Relaxed structures: Fm-3m PbTe(110) on Ibam Ba2ZnAs2(010)

3 cells of PbTe(110) on 2 of Ba2ZnAs2(010), with [001] along [001]; the film is strained by +0.5% and −0.3% in the plane and +0.2% along its normal. The learned potential PET-MAD placed the film on the substrate, for up to three pairs of terminations. DFT then relaxed up to 6 Å on each side of the interface, with the rest of the substrate held and the rest of the film rigid, and the same atoms of each slab alone.

The interface (32 As, 32 Ba, 30 Pb, 30 Te and 16 Zn atoms), relaxed in r2SCAN+rVV10:
140
Lattice="6.543 0 0 0 13.7614 0 0 0 61.44" pbc="T T F"
Ba 3.272 1.462 6.917
Ba 6.541 5.43 6.915
Ba 3.272 8.343 6.917
Ba 6.541 12.31 6.915
As 0 2.061 7.366
As 3.267 4.833 7.365
As 0 8.942 7.366
As 3.267 11.714 7.365
Zn 1.639 3.448 8.811
Zn 4.907 3.45 8.812
Zn 1.639 10.329 8.811
Zn 4.907 10.33 8.812
As 3.272 2.05 10.197
As 0 4.838 10.198
As 3.272 8.931 10.197
As 0 11.719 10.198
Ba 0 1.338 10.654
Ba 3.27 5.554 10.655
Ba 0 8.219 10.654
Ba 3.27 12.435 10.655
Ba 3.272 2.097 13.6
Ba 0 4.784 13.6
Ba 3.272 8.978 13.6
Ba 0 11.664 13.6
As 0 1.385 14.023
As 3.272 5.495 14.023
As 0 8.266 14.023
As 3.272 12.376 14.023
Zn 1.636 0 15.469
Zn 4.907 0 15.469
Zn 1.636 6.881 15.469
Zn 4.907 6.881 15.469
As 3.272 1.385 16.914
As 0 5.495 16.914
As 3.272 8.266 16.914
As 0 12.376 16.914
Ba 0 2.097 17.337
Ba 3.272 4.784 17.337
Ba 0 8.978 17.337
Ba 3.272 11.664 17.337
Ba 3.272 1.343 20.318
Ba 0 5.537 20.318
Ba 3.272 8.224 20.318
Ba 0 12.418 20.318
As 0 2.055 20.741
As 3.272 4.826 20.741
As 0 8.936 20.741
As 3.272 11.706 20.741
Zn 1.636 3.44 22.187
Zn 4.907 3.44 22.187
Zn 1.636 10.321 22.187
Zn 4.907 10.321 22.187
As 3.272 2.055 23.632
As 0 4.826 23.632
As 3.272 8.936 23.632
As 0 11.706 23.632
Ba 0 1.343 24.056
Ba 3.272 5.537 24.056
Ba 0 8.224 24.056
Ba 3.272 12.418 24.056
Ba 3.348 2.213 27.015
Ba 0.037 4.871 27.029
Ba 0.062 11.646 27.006
Ba 3.326 8.965 27.066
As 0.084 1.392 27.404
As 3.333 12.381 27.432
As 3.299 5.535 27.504
As 0.064 8.323 27.529
Zn 4.948 0.04 28.834
Zn 1.762 0.076 28.814
Zn 1.668 6.915 28.947
Zn 4.963 6.919 28.967
As 0.057 12.343 30.201
As 3.383 1.416 30.294
As 6.535 5.49 30.31
As 3.389 8.288 30.414
Ba 0.043 2.233 30.584
Ba 3.292 11.69 30.733
Ba 3.188 4.932 30.975
Ba 0.168 8.802 31.118
Pb 6.263 13.013 32.876
Te 1.278 2.199 33.797
Te 1.395 6.814 33.796
Pb 4.399 7.119 33.81
Te 1.887 11.331 33.828
Pb 4.325 2.125 33.877
Te 4.577 4.594 35.847
Pb 1.252 4.608 36.004
Pb 1.385 9.082 36.002
Te 4.709 9.17 35.997
Te 4.679 0.057 36.083
Pb 1.543 13.703 36.137
Te 1.385 2.272 38.344
Pb 4.657 2.272 38.344
Te 1.385 6.86 38.344
Pb 4.657 6.86 38.344
Te 1.385 11.447 38.344
Pb 4.657 11.447 38.344
Pb 1.385 4.566 40.65
Te 4.657 4.566 40.65
Pb 1.385 9.153 40.65
Te 4.657 9.153 40.65
Pb 1.385 13.74 40.65
Te 4.657 13.74 40.65
Te 1.385 2.272 42.956
Pb 4.657 2.272 42.956
Te 1.385 6.86 42.956
Pb 4.657 6.86 42.956
Te 1.385 11.447 42.956
Pb 4.657 11.447 42.956
Pb 1.385 4.566 45.262
Te 4.657 4.566 45.262
Pb 1.385 9.153 45.262
Te 4.657 9.153 45.262
Pb 1.385 13.74 45.262
Te 4.657 13.74 45.262
Te 1.385 2.272 47.568
Pb 4.657 2.272 47.568
Te 1.385 6.86 47.568
Pb 4.657 6.86 47.568
Te 1.385 11.447 47.568
Pb 4.657 11.447 47.568
Pb 1.385 4.566 49.874
Te 4.657 4.566 49.874
Pb 1.385 9.153 49.874
Te 4.657 9.153 49.874
Pb 1.385 13.74 49.874
Te 4.657 13.74 49.874
Te 1.345 2.27 52.294
Te 1.345 6.857 52.294
Te 1.345 11.444 52.294
Pb 4.64 2.271 52.406
Pb 4.64 6.858 52.406
Pb 4.64 11.445 52.406
Pb 1.566 4.568 54.352
Pb 1.566 9.155 54.352
Pb 1.566 13.742 54.352
Te 4.576 4.563 54.517
Te 4.576 9.15 54.517
Te 4.576 13.738 54.517

The strained slab of Fm-3m PbTe(110) alone (30 Pb and 30 Te atoms), relaxed in r2SCAN+rVV10:
60
Lattice="6.543 0 0 0 13.7614 0 0 0 34.56" pbc="T T F"
Te 1.514 2.431 6.872
Te 1.512 7.012 6.873
Te 1.577 11.608 6.874
Pb 5.039 2.434 7.029
Pb 5.039 7.02 7.029
Pb 4.603 11.606 7.034
Pb 1.551 0.139 8.985
Pb 1.569 4.722 8.986
Pb 1.548 9.31 8.983
Te 4.82 0.137 9.088
Te 4.818 4.723 9.087
Te 4.816 9.31 9.089
Te 1.567 2.433 11.514
Pb 4.838 2.433 11.514
Te 1.567 7.02 11.514
Pb 4.838 7.02 11.514
Te 1.567 11.607 11.514
Pb 4.838 11.607 11.514
Pb 1.567 0.14 13.82
Te 4.838 0.14 13.82
Pb 1.567 4.727 13.82
Te 4.838 4.727 13.82
Pb 1.567 9.314 13.82
Te 4.838 9.314 13.82
Te 1.567 2.433 16.126
Pb 4.838 2.433 16.126
Te 1.567 7.02 16.126
Pb 4.838 7.02 16.126
Te 1.567 11.607 16.126
Pb 4.838 11.607 16.126
Pb 1.567 0.14 18.432
Te 4.838 0.14 18.432
Pb 1.567 4.727 18.432
Te 4.838 4.727 18.432
Pb 1.567 9.314 18.432
Te 4.838 9.314 18.432
Te 1.567 2.433 20.739
Pb 4.838 2.433 20.739
Te 1.567 7.02 20.739
Pb 4.838 7.02 20.739
Te 1.567 11.607 20.739
Pb 4.838 11.607 20.739
Pb 1.567 0.14 23.045
Te 4.838 0.14 23.045
Pb 1.567 4.727 23.045
Te 4.838 4.727 23.045
Pb 1.567 9.314 23.045
Te 4.838 9.314 23.045
Te 1.526 2.431 25.464
Te 1.526 7.018 25.464
Te 1.526 11.605 25.464
Pb 4.821 2.432 25.576
Pb 4.821 7.019 25.576
Pb 4.821 11.606 25.576
Pb 1.747 0.142 27.523
Pb 1.747 4.729 27.523
Pb 1.747 9.316 27.523
Te 4.757 0.137 27.688
Te 4.757 4.724 27.688
Te 4.757 9.311 27.688
